Relaxed structures: Cu5Sn4 with Fe on 6 of 15 Cu sites

The cell and atoms relaxed within their starting symmetry. The learned potential PET-MAD chose the sites of any additives.

The crystal (Cu9Fe6Sn12), relaxed in r2SCAN:
27
Lattice="7.2784 -0.0477 0.0119 -3.6805 6.3542 0.058 0.0174 0.0059 10.1647" pbc="T T T"
Sn 0.948 2.24 0.19
Cu 3.457 2.091 1.299
Cu -0.256 4.276 1.317
Cu 3.507 6.261 1.356
Sn 5.963 1.905 2.582
Sn 2.079 4.228 2.586
Sn 2.4 0.114 2.666
Fe 4.657 4.154 2.666
Fe 3.557 2.218 3.856
Cu -0.239 4.245 3.873
Cu 3.512 6.252 3.902
Sn 1.09 2.15 4.944
Sn 4.726 0.046 5.075
Sn 4.688 4.196 5.302
Cu 7.179 0.049 6.351
Fe 3.406 2.09 6.381
Cu -0.072 4.129 6.38
Sn -1.259 6.167 7.503
Sn 5.757 2.023 7.671
Fe 1.144 2.113 7.68
Sn 2.381 4.358 7.679
Cu 7.237 -0.006 8.9
Fe 3.31 1.971 8.865
Cu -0.173 4.2 8.926
Fe 2.312 0.009 10.089
Sn 4.586 4.032 10.087
Sn 4.885 0.006 10.161
